Relaxed surfaces of LaCdCu (P-62m)

Miller indices refer to the conventional cell with roughly a = 7.7 Å, c = 4.0 Å. A slab's termination, or an adsorbate's site, needn't be the most stable one. Unless it was free, the lattice is the bulk crystal's, which may come from another functional.

A (11-21) slab (12 Cd, 12 Cu and 12 La atoms), relaxed in PBEsol with the first 18 atoms held:
36
Lattice="8.5767 0 0 -1.386 8.464 0 0 0 25.3755" pbc="T T F"
Cu 4.288 1.683 10.588
Cu 0.967 4.504 10.588
La 7.198 2.568 10.824
La 1.371 7.519 10.824
Cd 7.026 5.83 11.258
Cd 4.618 7.876 11.258
La 3.877 4.564 11.502
Cu 0 0 11.973
Cd 1.77 2.084 12.019
Cu 6.223 3.96 13.357
Cu 2.902 6.781 13.357
La 4.692 1.332 13.592
La 0.557 4.845 13.592
Cd 7.939 1.689 14.026
Cd 0.384 8.108 14.026
La 5.812 6.842 14.271
Cu 1.935 2.278 14.741
Cd 3.705 4.361 14.787
La 5.358 0.285 8.138
Cu 7.559 2.319 8.076
La -0.584 5.334 8.138
Cu 1.067 7.834 8.076
Cd 5.1 3.631 8.513
Cd 2.759 5.62 8.513
La 1.949 2.294 8.821
Cd 7.05 8.299 9.132
Cu 5.28 6.215 9.201
Cu 6.194 0.571 16.17
Cu -0.437 6.205 16.17
La 6.607 3.563 16.381
La 2.449 7.096 16.381
Cd 3.703 1.933 16.793
Cd 1.309 3.967 16.793
La 0.512 0.603 16.912
Cu 3.882 4.57 17.379
Cd 5.588 6.578 17.422

A (11-21) slab (24 Cd, 24 Cu and 24 La atoms), relaxed in PBEsol with the first 30 atoms held:
72
Lattice="8.5767 0 0 2.7719 16.928 0 0 0 26.7597" pbc="T T F"
Cu 0.967 2.226 11.973
Cu 7.609 7.869 11.973
Cu 2.353 10.69 11.973
Cu 8.995 16.333 11.973
La 3.877 1.341 12.208
La 8.013 4.854 12.208
La 5.263 9.805 12.208
La 9.398 13.318 12.208
Cd 2.683 4.497 12.642
Cd 5.091 6.543 12.642
Cd 4.069 12.961 12.642
Cd 6.477 15.007 12.642
La 1.943 7.809 12.887
La 3.329 16.273 12.887
Cd 7.026 1.825 13.403
Cu 5.256 3.909 13.357
Cd 8.412 10.289 13.403
Cu 6.642 12.373 13.357
Cu 0.967 5.591 14.741
Cu 4.288 8.413 14.741
Cu 2.353 14.056 14.741
Cu 5.674 16.877 14.741
La 1.371 2.577 14.976
La 7.198 7.528 14.976
La 2.757 11.041 14.976
La 8.584 15.992 14.976
Cd 4.618 2.22 15.41
Cd 7.026 4.265 15.41
Cd 6.004 10.684 15.41
Cd 8.412 12.729 15.41
Cd 4.385 15.034 7.973
Cu 8.45 0.109 8.113
La 7.452 15.534 9.438
Cu 4.241 1.656 9.459
La 1.997 3.647 9.487
Cu 7.675 4.591 9.459
La 6.034 7.059 9.518
Cu 5.621 10.07 9.471
La 3.429 12.1 9.478
Cu 9.059 12.971 9.47
Cd 1.803 0.41 9.873
Cd 9.377 6.772 9.902
Cd 3.152 8.767 9.908
Cd 10.66 15.209 9.89
La 7.191 1.657 10.2
La 8.577 10.077 10.219
Cd 5.08 4.114 10.521
Cd 6.495 12.555 10.537
Cu 3.316 6.186 10.593
Cu 4.711 14.661 10.63
La 3.883 5.536 15.647
La 5.261 13.988 15.609
Cu 7.157 1.666 16.121
Cu 8.555 10.122 16.076
Cd 3.137 16.495 16.056
Cd 1.768 8.019 16.179
Cu 2.839 3.271 17.436
Cu 6.339 6.203 17.459
Cu 7.575 14.637 17.547
Cu 4.243 11.764 17.563
La 3.269 0.346 17.744
La 9.1 5.244 17.685
La 4.693 8.806 17.673
La 10.468 13.76 17.739
Cd 7.963 8.454 18.101
Cd 1.748 10.455 18.081
Cd 8.896 1.971 18.182
Cd 9.325 16.905 18.165
La 5.704 3.409 18.273
La 7.139 11.774 18.304
Cu 3.322 16.26 18.661
Cd 5.025 14.252 18.768

A (20-21) slab (30 Cd, 30 Cu and 30 La atoms), relaxed in PBEsol with the first 28 atoms held:
90
Lattice="11.1062 0 0 -5.1291 14.1969 0 0 0 28.3861" pbc="T T F"
Cu -1.07 3.626 12.069
La 7.041 4.209 12.077
Cu -3.635 10.724 12.069
La 4.477 11.308 12.077
Cd 3.863 3.335 12.918
Cd 1.298 10.434 12.918
La 0.86 1.976 13.76
Cu 7.471 6.712 13.768
La -1.705 9.074 13.76
Cu 4.907 13.81 13.768
Cd 3.863 0.426 14.151
Cu 5.977 2.159 14.193
Cd 8.711 2.177 14.235
La 4.477 6.312 14.193
Cd 1.298 7.524 14.151
Cu 3.412 9.258 14.193
Cd 6.146 9.276 14.235
La 1.912 13.41 14.193
Cu 1.918 4.706 14.618
La -1.076 5.289 14.626
Cu -0.646 11.804 14.618
La -3.641 12.388 14.626
Cd 6.851 4.415 15.468
Cd 4.287 11.513 15.468
Cu 1.918 0.693 16.317
La 3.848 3.056 16.309
Cu -0.646 7.791 16.317
La 1.284 10.154 16.309
Cd 9.064 1.093 8.109
La 3.509 7.038 8.8
La 0.872 14.095 8.81
Cu 1.511 4.731 8.946
Cu -1.101 11.765 8.952
Cd 3.869 12.444 9.048
La -1.516 4.24 9.103
Cd 6.464 5.356 9.078
La 7.013 11.194 9.116
Cd 0.14 7.137 9.204
Cu 5.97 14.085 9.228
Cd -2.459 14.178 9.192
Cu 8.479 7.071 9.27
Cu 7.097 2.599 9.474
La 4.069 3.144 9.55
La 1.481 10.236 9.543
Cu 4.418 9.749 9.616
Cd 0.85 2.264 10.195
Cd -1.678 9.355 10.283
Cu 4.439 5.621 11.16
La 6.386 7.993 11.198
Cu 1.872 12.716 11.176
La 8.977 0.919 11.261
Cu 2.956 1.154 11.627
Cd 5.703 1.122 11.703
La 1.515 5.235 11.677
Cd -1.666 6.447 11.675
Cu 0.412 8.234 11.662
Cd 3.135 8.211 11.708
La -1.055 12.359 11.68
Cd -4.23 13.524 11.657
La 10.005 0.284 16.709
Cd 6.848 1.524 16.683
Cd 0.572 3.247 16.711
Cu 8.926 3.288 16.735
La 7.435 7.394 16.706
Cd 4.3 8.643 16.675
Cd -1.974 10.323 16.732
Cu 6.393 10.418 16.75
La -0.663 13.484 17.121
Cu 4.942 5.808 17.216
La 1.931 6.388 17.19
Cu 2.395 12.896 17.222
Cd -1.298 5.489 18.108
Cd -3.791 12.615 18.19
La 6.79 4.139 18.833
Cu 2.332 8.997 18.771
La 4.298 11.239 18.846
Cu 4.83 1.777 18.911
Cu 0.91 4.355 19.116
Cd 9.862 2.642 19.185
Cd 7.339 9.675 19.195
Cu -1.639 11.314 19.164
La 1.872 1.457 19.277
Cd 3.55 4.314 19.313
La -0.594 8.439 19.279
Cd 1.031 11.413 19.335
Cu 7.802 6.97 19.435
Cu 5.257 14.089 19.441
La 7.397 0.41 19.586
La 4.772 7.485 19.574
Cd -0.854 13.55 20.269

A (11-20) slab (9 Cd, 9 Cu and 9 La atoms), relaxed in PBEsol with the first 9 atoms held:
27
Lattice="4.0738 0 0 0 13.0727 0 0 0 25.9238" pbc="T T F"
Cd 2.037 6.536 11.594
La 0 3.823 11.852
La 0 9.249 11.852
La 0 0 12.777
Cu 2.037 2.179 13.418
Cu 0 6.536 13.418
Cu 2.037 10.894 13.418
Cd 2.037 4.957 14.33
Cd 2.037 8.116 14.33
Cd 2.037 0 7.917
La 0 2.646 8.177
La 0 10.427 8.177
La 0 6.536 9.073
Cu 2.037 4.32 9.586
Cu 2.037 8.753 9.586
Cu 0 0 9.738
Cd 2.037 1.599 10.585
Cd 2.037 11.473 10.585
Cd 2.037 0 15.294
La 0 2.727 15.624
La 0 10.346 15.624
La 0 6.536 16.627
Cu 0 0 17.144
Cu 2.037 4.258 17.068
Cu 2.037 8.815 17.068
Cd 2.037 1.615 17.981
Cd 2.037 11.457 17.981

A (10-10) slab (6 Cd, 6 Cu and 6 La atoms), relaxed in PBEsol with the first 7 atoms held:
18
Lattice="4.0738 0 0 0 7.5475 0 0 0 27.1329" pbc="T T F"
La 0 5.34 11.643
Cu 2.037 0 12.178
Cd 2.037 2.862 12.777
La 0 0.641 14.356
Cu 0 3.774 14.356
Cd 2.037 5.598 14.356
Cd 2.037 2.862 15.936
Cd 2.037 1.77 7.878
La 0 4.469 7.889
Cu 0 0.089 8.04
Cd 2.037 6.621 9.391
Cu 2.037 3.841 9.907
La 0 1.602 10.536
Cu 2.037 0.094 16.55
La 0 5.359 17.034
La 0 1.648 18.214
Cu 2.037 3.899 18.561
Cd 2.037 6.544 19.259
